Relaxed surfaces of TaV3C (Pnma)

Miller indices refer to the conventional cell with roughly a = 7.8 Å, b = 3.1 Å, c = 10.3 Å. A slab's termination, or an adsorbate's site, needn't be the most stable one. Unless it was free, the lattice is the bulk crystal's, which may come from another functional.

A (101) slab with H added as an adsorbate (C16HTa16V48), relaxed in r2SCAN with the first 40 atoms held:
81
Lattice="6.1302 0 0 0 12.835 0 0 0 26.4595" pbc="T T F"
V 0.766 5.404 6.216
V 3.831 5.404 6.216
V 0.766 12.345 6.688
V 3.831 12.345 6.688
Ta 0.766 2.846 6.895
Ta 3.831 2.846 6.895
Ta 0.766 8.756 7.141
Ta 3.831 8.756 7.141
C 2.299 4.503 7.356
C 5.364 4.503 7.356
V 2.299 6.719 7.797
V 5.364 6.719 7.797
V 2.299 10.953 7.973
V 5.364 10.953 7.973
V 2.299 0.712 8.061
V 5.364 0.712 8.061
V 0.766 5.018 8.757
V 3.831 5.018 8.757
C 2.299 8.755 8.834
C 5.364 8.755 8.834
C 0.766 12.233 8.932
C 3.831 12.233 8.932
V 2.299 3.241 9.17
V 5.364 3.241 9.17
V 0.766 10.094 9.608
V 3.831 10.094 9.608
V 0.766 7.46 9.678
V 3.831 7.46 9.678
V 0.766 1.444 9.95
V 3.831 1.444 9.95
C 0.766 3.7 10.628
C 3.831 3.7 10.628
Ta 2.299 12.204 10.77
Ta 5.364 12.204 10.77
Ta 2.299 5.465 11.101
Ta 5.364 5.465 11.101
V 2.299 8.81 11.116
V 5.364 8.81 11.116
V 2.299 2.493 11.63
V 5.364 2.493 11.63
V 0.766 10.34 12.332
V 3.831 10.34 12.332
V 0.766 4.026 12.843
V 3.831 4.026 12.843
Ta 0.767 7.368 12.858
Ta 3.831 7.368 12.858
Ta 0.766 0.632 13.188
Ta 3.832 0.632 13.188
C 2.299 9.134 13.332
C 5.364 9.135 13.334
V 2.299 11.394 14.003
V 5.364 11.39 14.01
V 2.299 5.371 14.283
V 5.364 5.37 14.268
V 2.299 2.737 14.356
V 5.364 2.739 14.351
V 0.774 9.592 14.794
V 3.823 9.592 14.794
C 2.299 0.599 15.03
C 5.364 0.605 15.025
C 0.766 4.077 15.124
C 3.832 4.077 15.124
V 2.299 7.818 15.206
V 5.364 7.824 15.208
V 0.759 12.125 15.892
V 3.839 12.125 15.892
V 0.766 1.882 15.987
V 3.832 1.882 15.987
V 0.767 6.116 16.15
V 3.831 6.116 16.15
C 0.767 8.328 16.612
C 3.83 8.328 16.612
Ta 2.299 4.085 16.825
Ta 5.364 4.088 16.817
Ta 5.364 10.018 17.01
Ta 2.299 9.955 17.128
V 2.299 0.458 17.268
V 5.364 0.483 17.269
V 5.364 7.327 17.696
V 2.299 7.414 17.766
H 2.299 8.951 18.762

A (101) slab with H added as an adsorbate (C16HTa16V48), relaxed in r2SCAN with the first 40 atoms held:
81
Lattice="6.1302 0 0 0 12.835 0 0 0 26.4595" pbc="T T F"
V 0.766 5.404 6.216
V 3.831 5.404 6.216
V 0.766 12.345 6.688
V 3.831 12.345 6.688
Ta 0.766 2.846 6.895
Ta 3.831 2.846 6.895
Ta 0.766 8.756 7.141
Ta 3.831 8.756 7.141
C 2.299 4.503 7.356
C 5.364 4.503 7.356
V 2.299 6.719 7.797
V 5.364 6.719 7.797
V 2.299 10.953 7.973
V 5.364 10.953 7.973
V 2.299 0.712 8.061
V 5.364 0.712 8.061
V 0.766 5.018 8.757
V 3.831 5.018 8.757
C 2.299 8.755 8.834
C 5.364 8.755 8.834
C 0.766 12.233 8.932
C 3.831 12.233 8.932
V 2.299 3.241 9.17
V 5.364 3.241 9.17
V 0.766 10.094 9.608
V 3.831 10.094 9.608
V 0.766 7.46 9.678
V 3.831 7.46 9.678
V 0.766 1.444 9.95
V 3.831 1.444 9.95
C 0.766 3.7 10.628
C 3.831 3.7 10.628
Ta 2.299 12.204 10.77
Ta 5.364 12.204 10.77
Ta 2.299 5.465 11.101
Ta 5.364 5.465 11.101
V 2.299 8.81 11.116
V 5.364 8.81 11.116
V 2.299 2.493 11.63
V 5.364 2.493 11.63
V 0.766 10.339 12.327
V 3.831 10.339 12.328
V 0.766 4.028 12.844
V 3.831 4.028 12.843
Ta 0.766 7.366 12.868
Ta 3.831 7.368 12.861
Ta 0.766 0.632 13.182
Ta 3.831 0.631 13.182
C 2.299 9.131 13.334
C 5.364 9.131 13.334
V 2.299 11.39 14.004
V 5.364 11.39 14.004
V 2.301 2.742 14.347
V 5.362 2.742 14.347
V 2.301 5.376 14.274
V 5.362 5.376 14.274
V 0.766 9.596 14.786
V 3.831 9.593 14.791
C 2.3 0.604 15.022
C 5.363 0.604 15.022
C 0.766 4.079 15.124
C 3.831 4.091 15.122
V 2.324 7.819 15.226
V 5.339 7.819 15.226
V 0.766 12.131 15.884
V 3.831 12.121 15.897
V 0.766 1.882 15.979
V 3.831 1.886 15.982
V 0.766 6.125 16.143
V 3.831 6.112 16.176
C 0.766 8.363 16.56
C 3.831 8.325 16.683
Ta 2.306 4.077 16.813
Ta 5.357 4.077 16.813
Ta 2.328 10.015 17.048
Ta 5.335 10.015 17.048
V 2.295 0.488 17.267
V 5.368 0.488 17.267
V 2.128 7.438 17.799
V 5.535 7.438 17.799
H 0.766 7.239 18.998

A (101) slab with H added as an adsorbate (C16HTa16V48), relaxed in r2SCAN with the first 40 atoms held:
81
Lattice="6.1302 0 0 0 12.835 0 0 0 26.4595" pbc="T T F"
V 0.766 5.404 6.216
V 3.831 5.404 6.216
V 0.766 12.345 6.688
V 3.831 12.345 6.688
Ta 0.766 2.846 6.895
Ta 3.831 2.846 6.895
Ta 0.766 8.756 7.141
Ta 3.831 8.756 7.141
C 2.299 4.503 7.356
C 5.364 4.503 7.356
V 2.299 6.719 7.797
V 5.364 6.719 7.797
V 2.299 10.953 7.973
V 5.364 10.953 7.973
V 2.299 0.712 8.061
V 5.364 0.712 8.061
V 0.766 5.018 8.757
V 3.831 5.018 8.757
C 2.299 8.755 8.834
C 5.364 8.755 8.834
C 0.766 12.233 8.932
C 3.831 12.233 8.932
V 2.299 3.241 9.17
V 5.364 3.241 9.17
V 0.766 10.094 9.608
V 3.831 10.094 9.608
V 0.766 7.46 9.678
V 3.831 7.46 9.678
V 0.766 1.444 9.95
V 3.831 1.444 9.95
C 0.766 3.7 10.628
C 3.831 3.7 10.628
Ta 2.299 12.204 10.77
Ta 5.364 12.204 10.77
Ta 2.299 5.465 11.101
Ta 5.364 5.465 11.101
V 2.299 8.81 11.116
V 5.364 8.81 11.116
V 2.299 2.493 11.63
V 5.364 2.493 11.63
V 0.766 10.342 12.328
V 3.831 10.341 12.327
V 0.766 4.02 12.845
V 3.831 4.02 12.846
Ta 0.766 7.371 12.856
Ta 3.831 7.369 12.859
Ta 0.766 0.633 13.19
Ta 3.831 0.635 13.188
C 2.299 9.134 13.329
C 5.364 9.134 13.329
V 2.297 11.39 13.994
V 5.365 11.39 13.994
V 2.297 5.376 14.275
V 5.365 5.376 14.275
V 2.294 2.732 14.369
V 5.369 2.732 14.369
V 0.766 9.597 14.787
V 3.831 9.592 14.786
C 2.295 0.601 15.032
C 5.368 0.601 15.032
C 0.766 4.088 15.119
C 3.831 4.089 15.122
V 2.295 7.824 15.201
V 5.368 7.824 15.201
V 0.766 12.109 15.884
V 3.831 12.114 15.875
V 0.766 1.87 16.022
V 3.831 1.869 15.997
V 3.831 6.137 16.145
V 0.766 6.115 16.16
C 0.766 8.334 16.6
C 3.831 8.343 16.602
Ta 2.319 4.09 16.811
Ta 5.343 4.09 16.811
Ta 2.295 9.987 17.069
Ta 5.367 9.987 17.069
V 2.321 0.394 17.278
V 5.342 0.394 17.278
H 0.766 3.017 17.563
V 2.3 7.434 17.736
V 5.363 7.434 17.736
